Relaxed crystal structures

Nd8P4S3 (C2/m), relaxed in r2SCAN+rVV10:
{"group": "C2/m", "cell": {"a": 11.589, "b": 11.604, "c": 8.198, "beta": 134.86}, "sites": [["Nd", "4g", 0, 0.247, 0], ["Nd", "4h", 0, 0.2523, 0.5], ["Nd", "4i", 0.2466, 0, 0.49], ["Nd", "4i", 0.2495, 0, 0.0023], ["P", "2a", 0, 0, 0], ["P", "2d", 0, 0.5, 0.5], ["P", "4e", 0.25, 0.25, 0], ["S", "2c", 0, 0, 0.5], ["S", "4f", 0.25, 0.25, 0.5]]}

NaNdS2 (R-3m), relaxed in r2SCAN+rVV10:
{"group": "R-3m", "cell": {"a": 4.106, "c": 19.711}, "sites": [["Na", "3a", 0, 0, 0], ["Nd", "3b", 0, 0, 0.5], ["S", "6c", 0, 0, 0.2461]]}

NdPS (Pnma), relaxed in r2SCAN+rVV10:
{"group": "Pnma", "cell": {"a": 5.564, "b": 5.499, "c": 17.124}, "sites": [["Nd", "4c", 0.0175, 0.25, 0.148], ["Nd", "4c", 0.4823, 0.25, 0.8628], ["P", "8d", 0.1959, 0.5444, 0.9972], ["S", "4c", 0.0134, 0.25, 0.3175], ["S", "4c", 0.4836, 0.25, 0.6894]]}

RbNdS2 (R-3m), relaxed in r2SCAN+rVV10:
{"group": "R-3m", "cell": {"a": 4.195, "c": 22.907}, "sites": [["Rb", "3a", 0, 0, 0], ["Nd", "3b", 0, 0, 0.5], ["S", "6c", 0, 0, 0.2333]]}

RbNdS2 (R-3m), relaxed in r2SCANh:
{"group": "R-3m", "cell": {"a": 4.212, "c": 23.036}, "sites": [["Rb", "3a", 0, 0, 0], ["Nd", "3b", 0, 0, 0.5], ["S", "6c", 0, 0, 0.2328]]}

CsNdS2 (P63/mmc), relaxed in r2SCAN+rVV10:
{"group": "P6_3/mmc", "cell": {"a": 4.207, "c": 16.086}, "sites": [["Cs", "2c", "1/3", "2/3", 0.25], ["Nd", "2a", 0, 0, 0], ["S", "4f", "1/3", "2/3", 0.5946]]}

TlNdS2 (R-3m), relaxed in r2SCAN+rVV10:
{"group": "R-3m", "cell": {"a": 4.148, "c": 22.288}, "sites": [["Tl", "3a", 0, 0, 0], ["Nd", "3b", 0, 0, 0.5], ["S", "6c", 0, 0, 0.2357]]}

NdCuS2 (P21/c), relaxed in r2SCAN+rVV10:
{"group": "P2_1/c", "cell": {"a": 6.474, "b": 7.169, "c": 6.833, "beta": 97.74}, "sites": [["Nd", "4e", 0.1904, 0.0515, 0.3016], ["Cu", "4e", 0.4253, 0.6602, 0.4466], ["S", "4e", 0.0873, 0.7251, 0.4992], ["S", "4e", 0.4101, 0.1138, 0.7236]]}

LiNdS2 (P21/c), relaxed in r2SCAN+rVV10:
{"group": "P2_1/c", "cell": {"a": 6.84, "b": 7.252, "c": 6.773, "beta": 102.87}, "sites": [["Nd", "4e", 0.1976, 0.0614, 0.31], ["Li", "4e", 0.3728, 0.6453, 0.3971], ["S", "4e", 0.0766, 0.7356, 0.5119], ["S", "4e", 0.4298, 0.1259, 0.7234]]}

Nd6Ge3S14 (P3), relaxed in r2SCAN+rVV10:
{"group": "P3", "cell": {"a": 10.203, "c": 5.778}, "sites": [["Nd", "3d", 0.0247, 0.4602, 0], ["Nd", "3d", 0.3072, 0.2054, 0.5088], ["Ge", "1a", 0, 0, 0.0915], ["Ge", "1b", "1/3", "2/3", 0.5827], ["Ge", "1c", "2/3", "1/3", 0.2428], ["S", "1a", 0, 0, 0.7143], ["S", "1b", "1/3", "2/3", 0.2062], ["S", "3d", 0.0813, 0.2286, 0.2434], ["S", "3d", 0.1864, 0.7479, 0.7372], ["S", "3d", 0.4094, 0.2428, 0.9921], ["S", "3d", 0.5041, 0.0787, 0.4821]]}
